Relaxed structures from a DFT study of these cases:
- an O vacancy with added H near the interface of amorphous HfO2 on amorphous In2O3
- an O vacancy near the interface of amorphous HfO2 on amorphous In2O3

They can include metastable forms and reference structures, such as a clean host or a free molecule. Learned potentials proposed many of the starting structures, and made any amorphous part.

A periodic cell (HHf40In52O157, charge +3), relaxed in r2SCAN:
250
Lattice="11 0 0 0 11 0 0 0 26.2338" pbc="T T T"
O 7.755 3.705 0.009
O 10.864 9.512 0.003
Hf 7.711 8.143 0.213
Hf 5.723 5.399 0.333
O 9.528 7.171 0.272
O 5.808 9.445 0.297
O 10.973 4.587 0.439
In 1.849 5.657 0.458
O 3.987 6.348 0.491
O 1.019 0.848 0.6
In 9.796 0.247 0.662
O 7.692 0.924 0.765
O 2.689 3.67 1.016
O 2.734 9.674 1.12
In 4.216 8.238 1.276
In 5.693 0.324 1.42
In 0.725 2.912 1.436
O 3.747 1.268 1.619
O 6.608 7.084 1.613
O 8.664 9.386 1.647
In 10.759 8.302 1.853
O 9.862 2.008 1.954
O 1.547 7.17 2.01
In 7.871 2.863 2.061
O 5.62 4.545 2.131
In 2.085 0.147 2.465
O 6.08 1.974 2.7
In 4.197 3.048 2.706
O 0.946 4.697 2.973
O 0.205 10.125 3.073
O 8.187 4.667 3.224
O 1.301 1.929 3.34
O 4.314 7.43 3.316
In 7.5 9.216 3.308
O 5.624 10.169 3.271
In 6.298 6.03 3.455
In 10.114 5.351 3.612
In 2.375 6.378 3.718
O 10.021 7.453 3.708
In 10.244 1.458 3.986
O 8.217 1.979 4.139
O 3.499 4.49 4.163
O 7.094 7.626 4.487
O 2.681 10.54 4.507
In 6.337 0.919 4.633
O 4.344 1.985 4.692
In 1.595 3.557 4.676
In 4.261 9.02 4.765
O 10.407 3.431 5.001
In 0.796 9.553 5.026
O 7.92 10.395 4.975
O 2.261 8.003 5.174
In 8.126 3.725 5.326
O 6.316 5.055 5.406
O 1.325 5.554 5.592
In 8.901 7.578 5.566
O 10.691 0.445 5.732
O 9.188 5.554 5.742
In 4.775 3.675 5.85
In 3.243 0.815 6.144
O 5.114 10.629 6.134
O 6.705 2.432 6.304
O 1.892 2.525 6.474
O 10.36 8.852 6.49
O 4.6 7.879 6.605
In 8.98 10.537 6.715
In 10.775 4.81 6.867
In 2.642 6.719 6.891
In 5.984 6.329 7.146
O 4.114 5.159 7.237
O 7.593 7.919 7.179
In 0.32 1.56 7.516
O 4.258 2.262 7.54
O 1.854 10.819 7.557
O 9.848 3.115 7.807
In 5.734 9.326 7.808
In 6.098 1.436 8.034
O 1.423 4.858 8.214
O 7.411 10.776 8.154
O 1.543 7.599 8.4
O 10.117 0.08 8.471
In 2.958 3.567 8.499
O 7.217 5.133 8.549
In 0.388 9.298 8.519
O 9.855 5.959 8.633
O 4.675 10.841 8.972
In 8.184 7.24 9.092
O 5.953 7.637 9.093
O 1.506 2.065 9.327
In 9.061 4.104 9.446
In 2.645 0.237 9.516
In 0.714 6.09 9.643
O 9.616 8.773 9.705
O 6.435 2.207 9.982
O 4.023 4.26 10.098
In 6.017 4.416 10.081
In 8.664 10.738 10.094
O 1.381 9.846 10.372
In 5.357 0.5 10.903
O 10.626 4.442 10.883
O 6.699 9.889 10.868
O 9.35 1.696 10.961
In 0.461 2.544 11.05
O 7.899 4.248 11.197
O 7.982 7.224 11.218
O 3.608 7.332 11.245
In 5.703 7.884 11.166
O 3.416 0.987 11.332
O 0.65 7.012 11.435
O 5.818 5.787 11.715
In 9.79 8.138 11.781
O 2.016 4.156 11.907
In 2.06 8.559 11.861
In 3.759 5.343 11.975
In 7.579 2.418 12.053
O 8.963 10.128 12.219
O 6.319 0.966 12.658
H 9.577 1.669 12.689
In 0.432 5.308 12.797
In 7.725 5.754 12.763
O 0.927 1.731 12.906
In 3.032 2.303 12.948
O 4.589 3.625 13.105
O 5.851 8.486 13.202
O 0.223 8.921 13.215
In 7.09 10.109 13.25
O 9.669 6.512 13.329
O 3.167 9.045 13.53
O 9.382 1.664 13.672
In 10.191 10.63 13.837
O 7.235 3.461 13.92
O 4.102 6.022 14.206
O 1.289 4.029 14.418
O 1.099 6.524 14.422
O 3.598 1.038 14.562
O 6.918 5.917 14.654
Hf 0.178 2.492 14.803
Hf 5.421 4.339 14.792
Hf 4.52 8.057 14.77
In 2.261 10.402 14.765
O 8.976 9.196 14.905
Hf 10.598 7.722 14.993
O 7.054 0.327 15.107
O 0.535 0.43 15.194
Hf 7.913 2.275 15.469
O 9.639 3.639 15.476
Hf 2.473 5.489 15.539
O 1.085 8.818 15.748
O 6.172 8.353 15.848
O 3.59 3.836 15.873
O 3.847 9.752 16.045
Hf 4.897 0.66 16.148
O 5.923 2.629 16.113
O 9.394 6.491 16.247
O 9.278 0.994 16.321
O 3.323 7.197 16.318
Hf 7.246 6.861 16.474
Hf 8.188 10.207 16.625
O 0.921 2.394 16.653
O 5.726 5.404 16.726
Hf 9.434 4.679 17.233
O 1.734 5.054 17.347
O 10.16 9.842 17.318
O 8.021 3.222 17.351
Hf 2.309 8.578 17.376
O 6.184 10.657 17.369
Hf 0.088 0.683 17.541
O 3.696 1.22 17.592
Hf 2.593 3.112 17.675
O 8.035 8.422 17.729
O 1.679 10.466 17.859
Hf 6.274 4.029 18.003
O 0.706 7.49 18.089
O 7.749 5.605 18.216
O 4.427 3.476 18.531
O 10.619 4.443 18.753
O 8.246 10.69 18.776
Hf 10.069 8.558 18.89
O 1.507 1.67 18.998
O 10.06 1.599 19.057
Hf 6.505 9.748 19.121
O 3.248 9.059 19.174
Hf 1.221 5.825 19.349
O 5.889 7.852 19.323
Hf 2.953 0.178 19.404
O 3.152 6.273 19.548
O 2.141 3.903 19.619
O 9.043 7.21 19.939
O 4.977 10.815 19.901
O 6.157 4.502 20.054
Hf 0.233 2.945 20.152
Hf 7.161 6.428 20.216
O 10.444 9.949 20.255
Hf 8.887 0.655 20.448
Hf 4.112 3.706 20.521
Hf 4.037 7.671 20.488
O 7.181 1.859 20.646
O 0.469 7.497 20.557
O 3.674 1.748 20.798
O 0.295 4.941 21.149
O 7.159 10.259 21.076
O 1.928 10.767 21.197
O 8.438 5.153 21.31
O 9.573 2.516 21.369
O 5.487 6.668 21.469
Hf 5.623 0.825 21.579
Hf 0.847 9.127 21.735
Hf 9.899 6.549 21.843
Hf 7.451 3.533 21.882
O 1.086 2.489 21.995
O 3.192 4.734 21.97
O 7.793 7.605 22.018
O 2.774 8.098 21.994
O 5.363 2.905 22.169
O 9.296 0.153 22.402
O 10.012 8.544 22.632
O 4.24 10.946 22.74
Hf 2.459 1.091 22.831
Hf 8.046 9.574 22.885
Hf 1.319 4.459 23.003
O 0.702 6.501 23.129
O 6.448 4.829 23.215
Hf 10.215 1.803 23.315
Hf 6.43 6.854 23.366
O 6.762 0.384 23.537
O 8.211 2.839 23.573
Hf 4.43 4.417 23.619
O 6.146 8.883 23.638
O 0.799 0.616 23.833
O 2.981 2.84 23.818
O 1.164 9.068 23.806
O 9.288 6.286 23.907
O 4.509 6.474 23.885
O 10.767 3.68 24.01
Hf 2.606 7.336 23.965
O 2.484 5.242 24.51
Hf 5.008 10.326 24.547
Hf 10.466 7.897 24.681
O 8.58 9.025 24.796
O 3.12 0.45 24.876
O 3.514 8.915 24.944
O 9.336 1.167 25.063
Hf 7.398 1.794 25.121
In 9.402 4.752 25.336
O 6.892 6.587 25.371
O 4.988 3.858 25.495
O 5.463 1.117 25.624
O 1.272 7.376 25.582
Hf 1.756 10.116 25.554
In 3.53 2.253 25.889

A periodic cell (HHf40In52O157, net moment 1 μB), relaxed in r2SCAN:
250
Lattice="11 0 0 0 11 0 0 0 26.2338" pbc="T T T"
O 9.522 7.156 0.249
Hf 7.713 8.15 0.196
Hf 5.641 5.453 0.317
O 5.834 9.472 0.25
O 10.981 4.589 0.405
In 1.832 5.683 0.491
O 3.938 6.421 0.496
O 1.039 0.832 0.579
In 9.819 0.243 0.651
O 7.706 0.905 0.75
O 2.696 3.681 0.99
O 2.78 9.661 1.115
In 5.702 0.343 1.399
In 0.734 2.918 1.421
In 4.311 8.273 1.37
O 3.75 1.272 1.594
O 6.522 7.159 1.605
O 8.665 9.37 1.627
O 9.873 2.01 1.917
In 10.737 8.305 1.861
In 7.884 2.874 2.046
O 1.516 7.185 2.031
O 5.59 4.583 2.098
In 2.1 0.138 2.458
O 6.077 2 2.663
In 4.187 3.056 2.693
O 0.948 4.698 2.921
O 0.198 10.135 3.039
O 8.17 4.689 3.178
O 5.596 10.145 3.206
O 1.312 1.928 3.301
In 7.491 9.222 3.296
O 4.302 7.42 3.361
In 6.305 6.02 3.462
In 10.113 5.346 3.604
In 2.359 6.391 3.736
O 9.988 7.452 3.689
In 10.244 1.458 3.959
O 8.213 1.99 4.096
O 3.49 4.495 4.145
O 7.089 7.632 4.467
O 2.668 10.535 4.492
In 6.317 0.928 4.61
In 1.581 3.562 4.647
O 4.33 1.98 4.657
In 4.24 9.01 4.815
O 10.398 3.438 4.903
O 7.896 10.428 4.933
In 0.775 9.555 5.013
O 2.238 8.009 5.196
In 8.13 3.708 5.335
O 6.317 5.054 5.412
O 1.289 5.562 5.543
In 8.877 7.559 5.579
O 10.697 0.44 5.698
O 9.188 5.538 5.69
In 4.763 3.678 5.832
In 3.218 0.822 6.14
O 5.09 10.629 6.124
O 6.682 2.417 6.254
O 1.86 2.519 6.424
O 10.338 8.847 6.463
O 4.57 7.878 6.642
In 8.975 10.532 6.676
In 10.764 4.822 6.862
In 2.604 6.704 6.917
O 4.098 5.156 7.218
In 5.949 6.306 7.212
O 7.556 7.875 7.176
In 0.325 1.565 7.516
O 4.224 2.287 7.501
O 1.868 10.84 7.591
O 9.807 3.102 7.675
In 5.699 9.334 7.85
In 6.062 1.435 7.995
O 7.396 10.768 8.099
O 1.469 4.928 8.151
O 10.112 0.079 8.421
O 1.534 7.626 8.429
In 2.971 3.602 8.529
O 9.822 5.94 8.544
In 0.403 9.335 8.531
O 7.194 5.107 8.625
O 4.695 10.897 9.013
In 8.18 7.2 9.085
O 5.927 7.645 9.109
O 1.532 2.096 9.314
In 9.014 3.97 9.419
In 2.685 0.284 9.58
In 0.644 6.101 9.618
O 9.612 8.769 9.653
O 6.472 2.243 9.862
In 8.617 10.79 10.005
O 4.044 4.31 10.11
In 6.06 4.337 10.221
O 1.391 9.889 10.403
O 10.666 4.461 10.648
O 9.386 1.835 10.658
O 6.67 9.941 10.865
In 5.451 0.671 10.961
In 0.445 2.582 11.037
O 7.954 7.273 11.197
In 5.705 7.938 11.182
O 7.947 4.237 11.301
O 3.603 7.368 11.28
O 3.479 1.097 11.384
O 0.615 6.99 11.464
O 5.803 5.822 11.744
In 9.779 8.203 11.736
O 1.964 4.149 11.9
In 2.035 8.56 11.883
In 3.724 5.366 11.973
O 9.024 10.23 12.065
In 8.104 2.432 12.307
O 6.612 1.069 12.603
In 0.281 5.253 12.8
In 7.711 5.815 12.766
O 0.827 1.598 12.853
In 2.954 2.393 13.027
O 4.566 3.672 13.14
H 10.215 3.843 13.205
O 5.852 8.598 13.214
O 0.228 9.011 13.192
O 9.572 6.735 13.34
In 7.201 10.165 13.258
In 10.36 10.906 13.498
O 3.134 9.084 13.565
O 9.267 1.685 13.93
O 7.254 3.554 14.063
O 4.045 6.074 14.193
O 1.591 3.849 14.43
O 0.904 6.395 14.513
O 3.598 1.083 14.594
O 6.825 6.041 14.622
Hf 0.141 2.594 14.753
Hf 5.434 4.371 14.798
Hf 4.523 8.107 14.75
O 8.906 9.358 14.761
In 2.239 10.46 14.815
Hf 10.513 7.843 14.947
O 6.952 0.379 15.159
O 0.478 0.505 15.202
Hf 2.457 5.504 15.522
Hf 7.934 2.292 15.556
O 9.691 3.691 15.647
O 1.114 8.806 15.695
O 6.169 8.442 15.868
O 3.639 3.903 15.966
Hf 4.925 0.675 16.148
O 3.865 9.792 16.052
O 5.917 2.671 16.187
O 9.323 6.577 16.24
O 3.32 7.223 16.322
O 9.161 0.991 16.546
Hf 7.199 6.901 16.457
Hf 8.166 10.203 16.551
O 0.882 2.42 16.676
O 5.715 5.45 16.724
O 10.163 9.771 17.174
Hf 9.412 4.776 17.291
O 8.021 3.301 17.439
O 1.714 5.086 17.354
Hf 2.251 8.563 17.36
Hf 0.063 0.701 17.489
O 6.235 10.742 17.45
O 3.702 1.231 17.614
Hf 2.58 3.132 17.643
O 7.978 8.444 17.723
O 1.663 10.479 17.804
Hf 6.241 4.061 17.993
O 0.655 7.521 18.125
O 7.691 5.677 18.242
O 4.411 3.485 18.553
O 10.606 4.478 18.8
Hf 9.973 8.652 18.85
O 8.389 10.507 18.857
O 1.499 1.659 19.007
O 10.063 1.594 19.075
Hf 6.548 9.726 19.115
O 3.183 9.05 19.176
O 5.869 7.856 19.322
Hf 2.948 0.176 19.359
Hf 1.212 5.845 19.357
O 2.128 3.907 19.616
O 3.155 6.269 19.57
O 9.05 7.233 19.928
O 4.965 10.755 19.911
Hf 0.241 2.945 20.139
O 6.149 4.504 20.074
Hf 7.159 6.435 20.212
O 10.512 9.958 20.253
Hf 8.91 0.651 20.458
Hf 4.1 3.699 20.518
Hf 4.035 7.69 20.477
O 7.192 1.839 20.62
O 0.5 7.462 20.617
O 3.688 1.735 20.78
O 7.151 10.264 21.087
O 0.301 4.94 21.177
O 1.957 10.762 21.205
O 8.44 5.159 21.295
O 9.576 2.527 21.371
Hf 5.616 0.808 21.548
O 5.488 6.69 21.483
Hf 0.867 9.122 21.724
Hf 7.455 3.525 21.85
Hf 9.908 6.556 21.831
O 1.093 2.489 21.993
O 3.192 4.737 21.978
O 7.801 7.617 22.007
O 2.798 8.085 22.014
O 5.37 2.89 22.161
O 9.311 0.149 22.396
O 10.022 8.551 22.628
O 4.258 10.952 22.738
Hf 2.463 1.077 22.821
Hf 8.043 9.578 22.884
Hf 1.319 4.461 23.011
O 6.459 4.817 23.196
O 0.681 6.492 23.18
Hf 10.225 1.809 23.307
Hf 6.464 6.838 23.364
O 6.784 0.354 23.544
O 8.203 2.816 23.544
Hf 4.441 4.408 23.608
O 6.155 8.862 23.64
O 0.803 0.616 23.817
O 2.991 2.833 23.812
O 1.176 9.063 23.801
O 9.253 6.294 23.887
O 4.544 6.455 23.923
O 10.759 3.681 24.006
Hf 2.629 7.33 23.977
O 2.494 5.242 24.51
Hf 5.025 10.323 24.543
Hf 10.48 7.892 24.667
O 8.586 9.024 24.79
O 3.125 0.436 24.869
O 3.533 8.918 24.912
O 9.354 1.159 25.049
Hf 7.417 1.787 25.113
In 9.393 4.772 25.329
O 6.905 6.567 25.383
O 4.982 3.877 25.493
O 5.468 1.14 25.6
O 1.29 7.399 25.588
Hf 1.782 10.085 25.565
In 3.528 2.25 25.875
O 7.793 3.663 26.212
O 10.87 9.502 26.221

A periodic cell (HHf40In52O157, charge +3), relaxed in r2SCAN:
250
Lattice="11 0 0 0 11 0 0 0 26.2338" pbc="T T T"
O 7.77 3.724 0.016
O 10.877 9.509 0.003
O 9.535 7.154 0.247
Hf 7.721 8.16 0.191
Hf 5.724 5.398 0.327
O 5.84 9.461 0.276
O 0.003 4.594 0.442
In 1.871 5.674 0.45
O 4.002 6.366 0.498
O 1.036 0.836 0.611
In 9.816 0.25 0.655
O 7.707 0.931 0.767
O 2.706 3.678 1.019
O 2.777 9.65 1.133
In 4.294 8.242 1.318
In 5.707 0.331 1.414
In 0.744 2.916 1.445
O 3.755 1.264 1.613
O 6.599 7.14 1.635
O 8.68 9.371 1.635
In 10.753 8.284 1.85
O 9.878 2.014 1.95
O 1.527 7.144 2.023
In 7.882 2.857 2.065
O 5.626 4.545 2.124
In 2.103 0.132 2.468
O 6.087 1.971 2.707
In 4.199 3.037 2.705
O 0.946 4.674 3.001
O 0.219 10.103 3.056
O 8.191 4.656 3.238
O 5.613 10.127 3.23
O 1.314 1.915 3.344
O 4.319 7.393 3.338
In 7.48 9.153 3.269
In 6.3 6.011 3.46
In 10.121 5.332 3.649
In 2.375 6.347 3.72
O 9.994 7.433 3.701
In 10.253 1.446 3.976
O 8.224 1.957 4.14
O 3.499 4.464 4.169
O 7.073 7.605 4.51
O 2.684 10.503 4.506
In 6.34 0.879 4.625
O 4.341 1.945 4.681
In 1.592 3.533 4.701
In 4.271 8.985 4.783
O 7.93 10.359 4.911
O 10.4 3.404 5.022
In 0.801 9.517 5.002
O 2.259 7.964 5.174
In 8.128 3.697 5.337
O 6.318 5.025 5.408
O 1.31 5.513 5.633
In 8.889 7.554 5.565
O 10.713 0.424 5.712
In 4.786 3.632 5.833
O 9.191 5.531 5.772
In 3.255 0.771 6.144
O 5.125 10.579 6.115
O 6.702 2.401 6.299
O 1.899 2.489 6.484
O 10.364 8.821 6.459
O 4.597 7.845 6.62
In 8.993 10.521 6.64
In 10.756 4.759 6.922
In 2.643 6.689 6.891
In 5.976 6.28 7.142
O 4.103 5.112 7.217
O 7.601 7.885 7.203
In 0.329 1.515 7.526
O 4.263 2.231 7.52
O 1.847 10.786 7.556
In 5.768 9.262 7.849
O 9.866 3.049 7.85
In 6.087 1.421 8.044
O 7.414 10.784 8.051
O 1.401 4.812 8.28
O 10.108 0.003 8.426
O 1.537 7.557 8.401
In 2.971 3.55 8.461
O 7.269 5.012 8.528
In 0.397 9.261 8.489
O 9.839 5.819 8.711
O 4.643 10.788 8.914
In 8.193 7.117 9.083
O 5.923 7.454 9.057
O 1.569 2.037 9.317
In 2.65 0.198 9.518
In 9.081 3.917 9.575
In 0.688 6.093 9.668
O 9.646 8.661 9.664
O 6.328 2.142 10.031
In 6.021 4.399 10.022
In 8.619 10.609 9.957
O 4.019 4.277 10.072
O 1.372 9.816 10.368
O 6.698 9.72 10.497
O 9.569 1.721 10.623
In 5.39 0.287 10.862
O 10.656 4.432 10.994
In 0.653 2.606 11.07
In 5.745 7.83 11.134
O 7.985 7.154 11.205
O 3.471 0.901 11.348
O 7.849 4.058 11.314
O 3.625 7.34 11.268
H 9.231 1.863 11.525
O 0.67 6.995 11.482
O 5.829 5.73 11.701
In 9.772 8.145 11.767
In 3.769 5.335 11.94
In 2.065 8.566 11.882
O 2.116 4.025 12.004
O 8.914 10.169 12.064
In 6.773 2.633 12.388
O 6.343 0.707 12.621
In 7.729 5.725 12.801
O 0.889 1.62 12.893
In 3.101 2.242 12.948
In 0.367 5.335 12.858
O 4.822 3.467 13.043
O 5.822 8.597 13.114
O 0.173 9.034 13.188
O 9.615 6.594 13.343
In 7.239 10.037 13.491
In 10.289 10.95 13.452
O 3.131 9.076 13.566
O 9.283 1.796 13.84
O 7.241 3.701 14.108
O 4.009 5.979 14.119
O 1.19 4.066 14.39
O 0.989 6.594 14.463
O 3.6 1.074 14.6
O 6.737 6.139 14.596
Hf 4.538 8.1 14.717
Hf 0.089 2.502 14.8
O 8.909 9.38 14.795
In 2.238 10.457 14.822
Hf 5.372 4.457 14.875
Hf 10.552 7.922 14.988
O 0.457 0.438 15.182
O 7.009 0.443 15.18
Hf 7.983 2.331 15.529
Hf 2.385 5.533 15.518
O 9.667 3.737 15.581
O 1.128 8.845 15.746
O 3.541 3.882 15.817
O 6.209 8.517 15.771
O 3.878 9.782 16.037
Hf 4.938 0.702 16.176
O 5.913 2.705 16.163
O 9.314 6.612 16.215
O 3.343 7.212 16.255
O 9.236 1.057 16.509
Hf 7.213 6.965 16.459
O 0.915 2.391 16.641
Hf 8.19 10.275 16.633
O 5.713 5.465 16.717
O 10.167 9.797 17.22
Hf 9.415 4.801 17.27
O 1.717 5.084 17.341
O 8.04 3.314 17.418
Hf 2.331 8.581 17.372
O 6.223 10.751 17.447
Hf 0.09 0.697 17.532
O 3.713 1.258 17.613
Hf 2.57 3.129 17.669
O 7.974 8.48 17.714
O 1.692 10.477 17.83
Hf 6.268 4.076 18.005
O 0.706 7.528 18.096
O 7.698 5.701 18.212
O 4.401 3.557 18.505
O 10.611 4.496 18.772
O 8.35 10.605 18.83
Hf 10.054 8.628 18.886
O 1.515 1.69 18.988
O 10.083 1.611 19.084
Hf 6.544 9.755 19.144
O 3.24 9.075 19.172
O 5.879 7.877 19.315
Hf 2.966 0.196 19.393
Hf 1.217 5.862 19.358
O 3.155 6.301 19.539
O 2.13 3.929 19.613
O 9.04 7.262 19.922
O 4.978 10.795 19.923
O 6.159 4.519 20.057
Hf 0.237 2.975 20.153
Hf 7.163 6.457 20.215
O 10.512 9.987 20.248
Hf 8.907 0.685 20.467
Hf 4.109 3.731 20.506
Hf 4.044 7.697 20.483
O 7.194 1.873 20.633
O 0.474 7.511 20.571
O 3.699 1.771 20.764
O 7.168 10.288 21.091
O 0.301 4.969 21.163
O 1.958 10.791 21.203
O 8.444 5.182 21.29
O 9.575 2.556 21.378
O 5.496 6.698 21.471
Hf 5.625 0.846 21.57
Hf 0.87 9.15 21.733
Hf 9.903 6.579 21.84
Hf 7.464 3.553 21.87
O 1.095 2.515 21.994
O 3.196 4.752 21.967
O 7.804 7.632 22.014
O 2.787 8.114 21.994
O 5.371 2.925 22.16
O 9.315 0.176 22.404
O 10.026 8.573 22.627
O 4.254 10.983 22.748
Hf 2.456 1.105 22.841
Hf 8.055 9.599 22.892
Hf 1.321 4.483 23.007
O 6.463 4.844 23.206
O 0.7 6.526 23.151
Hf 10.221 1.837 23.324
Hf 6.451 6.865 23.366
O 6.781 0.392 23.55
O 8.206 2.847 23.566
Hf 4.443 4.427 23.607
O 6.165 8.892 23.646
O 0.798 0.645 23.831
O 2.994 2.853 23.82
O 1.185 9.092 23.805
O 9.281 6.311 23.895
O 4.529 6.482 23.886
O 10.766 3.713 24.016
Hf 2.629 7.355 23.963
O 2.497 5.261 24.508
Hf 5.024 10.344 24.545
Hf 10.489 7.914 24.668
O 8.604 9.047 24.798
O 3.121 0.451 24.885
O 3.541 8.927 24.93
O 9.348 1.192 25.069
Hf 7.41 1.813 25.123
In 9.415 4.805 25.364
O 6.901 6.59 25.381
O 4.998 3.871 25.487
O 5.471 1.137 25.625
O 1.302 7.412 25.586
Hf 1.787 10.093 25.58
In 3.537 2.259 25.886

A periodic cell (HHf40In52O157, charge +3), relaxed in r2SCAN:
250
Lattice="11 0 0 0 11 0 0 0 26.2338" pbc="T T T"
O 7.778 3.712 0.002
O 10.878 9.507 0
Hf 7.722 8.158 0.192
Hf 5.708 5.408 0.322
O 9.535 7.159 0.252
O 5.844 9.464 0.254
O 0.015 4.576 0.405
In 1.859 5.668 0.438
O 3.985 6.37 0.485
In 9.821 0.251 0.646
O 1.041 0.835 0.602
O 7.712 0.919 0.747
O 2.705 3.677 1.017
O 2.768 9.646 1.131
In 4.299 8.251 1.286
In 5.706 0.338 1.389
In 0.739 2.923 1.458
O 3.745 1.258 1.599
O 6.583 7.146 1.621
O 8.68 9.367 1.64
O 9.879 2.012 1.933
In 10.733 8.285 1.864
O 1.489 7.128 2.011
In 7.891 2.879 2.052
O 5.618 4.563 2.12
In 2.088 0.134 2.462
O 6.076 1.997 2.651
In 4.179 3.05 2.683
O 0.924 4.656 2.995
O 0.208 10.098 3.062
O 8.217 4.689 3.248
O 5.628 10.141 3.202
O 4.304 7.403 3.301
In 7.499 9.177 3.288
O 1.299 1.914 3.358
In 6.308 6.031 3.446
In 10.152 5.35 3.744
In 2.369 6.346 3.689
O 9.972 7.443 3.735
In 10.233 1.443 3.97
O 8.209 1.966 4.079
O 3.455 4.477 4.164
O 7.057 7.628 4.516
O 2.675 10.497 4.486
In 6.332 0.9 4.565
O 4.335 1.964 4.633
In 1.544 3.547 4.726
In 4.253 8.988 4.735
O 7.915 10.383 4.936
In 0.786 9.528 5.025
O 10.353 3.392 5.051
O 2.233 7.952 5.139
In 8.122 3.72 5.298
O 6.301 5.041 5.365
O 1.184 5.519 5.62
In 8.865 7.549 5.591
O 10.676 0.413 5.703
In 4.773 3.661 5.785
O 9.172 5.531 5.888
In 3.251 0.785 6.098
O 5.12 10.594 6.051
O 6.715 2.417 6.215
O 1.893 2.484 6.482
O 10.349 8.812 6.481
O 4.572 7.843 6.556
In 8.97 10.502 6.675
In 2.586 6.664 6.843
In 10.703 4.774 7.08
In 5.947 6.316 7.115
O 4.076 5.123 7.189
O 7.619 7.859 7.242
O 4.283 2.237 7.44
In 0.324 1.491 7.512
O 1.809 10.77 7.474
In 5.733 9.273 7.744
In 6.127 1.447 7.929
O 9.918 3.013 7.95
O 7.361 10.749 8.085
O 1.471 4.862 8.233
O 10.091 0.01 8.435
In 2.999 3.533 8.421
O 1.532 7.588 8.367
O 7.121 5.167 8.455
In 0.285 9.215 8.529
O 4.599 10.77 8.82
O 9.937 5.621 9.111
In 8.192 6.984 9.125
O 5.873 7.638 9.077
O 1.575 2.049 9.32
In 2.585 0.112 9.413
O 9.499 8.707 9.67
In 0.997 6.116 9.759
O 6.257 2.23 9.871
In 9.346 3.597 9.872
In 5.995 4.417 9.998
In 8.556 10.657 9.999
O 3.986 4.139 10.135
O 1.317 9.799 10.354
In 5.334 0.476 10.655
O 8.838 1.612 10.699
O 6.619 9.893 10.876
In 5.609 7.884 11.123
O 3.392 0.951 11.168
In 1.27 2.722 11.245
O 7.809 4.22 11.191
O 7.867 7.241 11.22
O 3.479 7.357 11.237
O 1.759 4.791 11.403
O 0.441 7.108 11.436
O 5.741 5.787 11.656
O 10.423 3.607 11.782
In 9.651 8.192 11.792
In 1.942 8.574 11.942
In 3.716 5.364 11.966
In 7.43 2.353 12.061
O 8.822 10.172 12.225
O 5.906 1.028 12.608
In 7.64 5.756 12.718
H 9.783 2.351 12.78
In 0.224 5.379 12.826
O 1.487 1.76 13.039
In 3.704 1.832 12.995
O 4.468 3.694 13.125
O 5.769 8.488 13.174
O 0.15 9.01 13.225
In 6.906 10.181 13.185
O 9.541 6.599 13.355
O 9.533 1.822 13.606
O 3.128 9.113 13.56
In 10.086 10.725 13.774
O 7.161 3.382 13.904
O 1.361 4.157 14.236
O 4.1 6.05 14.204
O 1.057 6.6 14.386
O 6.917 5.858 14.647
O 3.726 0.881 14.742
Hf 0.371 2.551 14.707
Hf 5.399 4.362 14.83
Hf 4.483 8.092 14.792
O 8.995 9.231 14.914
In 2.219 10.394 14.876
O 7.128 0.369 15.012
Hf 10.58 7.803 15.004
O 0.488 0.456 15.133
Hf 8.005 2.326 15.465
O 9.762 3.656 15.475
Hf 2.437 5.52 15.488
O 6.178 8.344 15.808
O 1.095 8.82 15.797
O 3.588 3.875 15.883
O 5.965 2.63 16.164
O 9.397 6.519 16.224
O 3.848 9.715 16.153
Hf 4.971 0.669 16.294
O 9.275 1.005 16.342
O 3.295 7.191 16.316
Hf 7.259 6.865 16.455
O 1.036 2.386 16.568
Hf 8.242 10.204 16.594
O 5.734 5.412 16.728
Hf 9.5 4.72 17.203
O 8.081 3.28 17.317
O 1.676 5.065 17.3
O 10.202 9.868 17.299
Hf 2.332 8.573 17.423
O 6.302 10.653 17.374
Hf 0.116 0.722 17.503
O 3.742 1.257 17.671
Hf 2.612 3.172 17.682
O 8.053 8.419 17.692
O 1.702 10.497 17.84
Hf 6.318 4.045 18.002
O 0.68 7.518 18.113
O 7.765 5.631 18.206
O 4.449 3.54 18.522
O 10.627 4.456 18.764
O 8.342 10.589 18.822
Hf 10.056 8.62 18.9
O 10.077 1.606 19.039
O 1.515 1.712 18.969
Hf 6.558 9.73 19.141
O 3.238 9.092 19.22
O 5.901 7.857 19.317
Hf 2.964 0.2 19.412
Hf 1.204 5.859 19.354
O 3.133 6.342 19.488
O 2.162 3.946 19.612
O 9.051 7.245 19.935
O 5.013 10.822 19.87
Hf 0.249 2.963 20.146
O 6.195 4.499 20.055
Hf 7.185 6.432 20.211
O 10.495 9.981 20.28
Hf 8.925 0.66 20.452
Hf 4.138 3.712 20.517
Hf 4.05 7.677 20.489
O 7.208 1.858 20.621
O 0.479 7.508 20.583
O 3.698 1.759 20.775
O 0.31 4.961 21.149
O 7.171 10.266 21.083
O 1.946 10.793 21.206
O 8.46 5.167 21.304
O 9.594 2.53 21.356
O 5.507 6.668 21.462
Hf 5.643 0.828 21.562
Hf 0.871 9.144 21.743
Hf 9.91 6.572 21.849
Hf 7.474 3.537 21.863
O 1.112 2.512 21.984
O 3.218 4.751 21.957
O 7.812 7.618 22.012
O 2.797 8.1 21.997
O 5.386 2.905 22.155
O 9.307 0.171 22.403
O 10.03 8.566 22.638
O 4.258 10.959 22.724
Hf 2.467 1.098 22.837
Hf 8.06 9.588 22.89
Hf 1.331 4.475 22.996
O 0.705 6.513 23.147
O 6.468 4.827 23.206
Hf 10.228 1.824 23.314
Hf 6.463 6.85 23.363
O 6.782 0.381 23.532
O 8.219 2.835 23.554
Hf 4.45 4.422 23.61
O 6.166 8.879 23.63
O 0.804 0.637 23.821
O 3 2.849 23.814
O 1.193 9.084 23.805
O 9.281 6.309 23.9
O 4.54 6.474 23.887
O 10.768 3.708 23.988
Hf 2.636 7.347 23.965
O 2.505 5.253 24.499
Hf 5.028 10.334 24.53
Hf 10.489 7.911 24.677
O 8.6 9.046 24.797
O 3.127 0.441 24.869
O 3.548 8.917 24.935
O 9.357 1.187 25.057
Hf 7.416 1.805 25.115
In 9.419 4.786 25.346
O 6.904 6.586 25.379
O 4.994 3.867 25.491
O 5.472 1.135 25.601
O 1.304 7.406 25.579
Hf 1.788 10.091 25.581
In 3.531 2.251 25.88
